Computed properties of BeIn2SnAs2P2 (C2)

BeIn2SnAs2P2 was built from BeIn2SnAs4 (I-42m; itself a constructed crystal) by replacing 50% of the As by P in an ordered pattern.

How was it computed?
HSE06: hybrid DFT (our DFT code), gave the structure
r2SCAN: meta-GGA DFT (our DFT code), relaxed for itself
PET-OMat-S: machine-learned potential, relaxed for itself

Computing times, on virtual CPUs of a shared AMD EPYC server
Method | k-points | One run
HSE06 (our DFT code) | 4×4×4 | 2 min on 2 CPUs
r2SCAN (our DFT code) | 6×6×6 | 2.2 min on 1 CPU
r2SCAN+rVV10 (VASP) | 6×6×6 | not given
r2SCAN0 (our DFT code) | 3×3×3 | 2 min on 1 CPU
PET-OMat-S | n/a | under 1 s on 1 CPU
One run is the wall time to compute the 8-atom cell from scratch, at fixed geometry with those k-points, plus any analysis of its bands, orbitals and charges, which differs between methods. Semilocal runs correct the energies, forces and stresses of HSE06 (our DFT code) and r2SCAN0 (our DFT code) for a coarse k-mesh, and a single run's time leaves them out.

The formation energy's elemental references include orthorhombic P.

Where are the atoms?
{"space_group": "C2 (No. 5)", "abc_angstrom": [12.928, 5.73, 5.726], "angles": [90, 116.03, 90], "sites": [["Be", "2a", 0, 0.0164, 0], ["As", "4c", 0.1141, 0.7749, 0.3377], ["P", "4c", 0.1136, 0.2259, 0.8863], ["In", "4c", 0.2501, 0.4959, 0.2393], ["Sn", "2b", 0, 0.4902, 0.5]]}

What does the calculation predict?
Property | HSE06 | r2SCAN | PET-OMat-S
Band gap (eV) | 1.28 | 0.91 | n/a
Formation energy (eV/atom) | −0.284 | −0.305 | −0.199
Volume per atom (Å³) | 23.82 | 23.93 | 24.53
Bulk modulus (GPa) | n/a | n/a | 58
Harmonic-mean electron mass (m_e) | n/a | 0.097 | n/a

In HSE06 the gap is direct. r2SCAN0 typically makes a semiconductor's gap 0.7 eV too wide. The hybrid r2SCAN0 in our DFT code disagrees on the band gap, giving 2.21 eV. All-electron LDA in the program Elk disagrees on the band gap, giving 0.42 eV.

What is known of its stability?
At 0 K, HSE06 finds no imaginary vibration at the zone centre.